Relaxed crystal structures

CrPd8 (I4/mmm), relaxed in r2SCAN:
{"group": "I4/mmm", "cell": {"a": 8.266, "c": 3.898}, "sites": [["Cr", "2a", 0, 0, 0], ["Pd", "8h", 0.3356, 0.3356, 0], ["Pd", "8i", 0.3302, 0, 0]]}
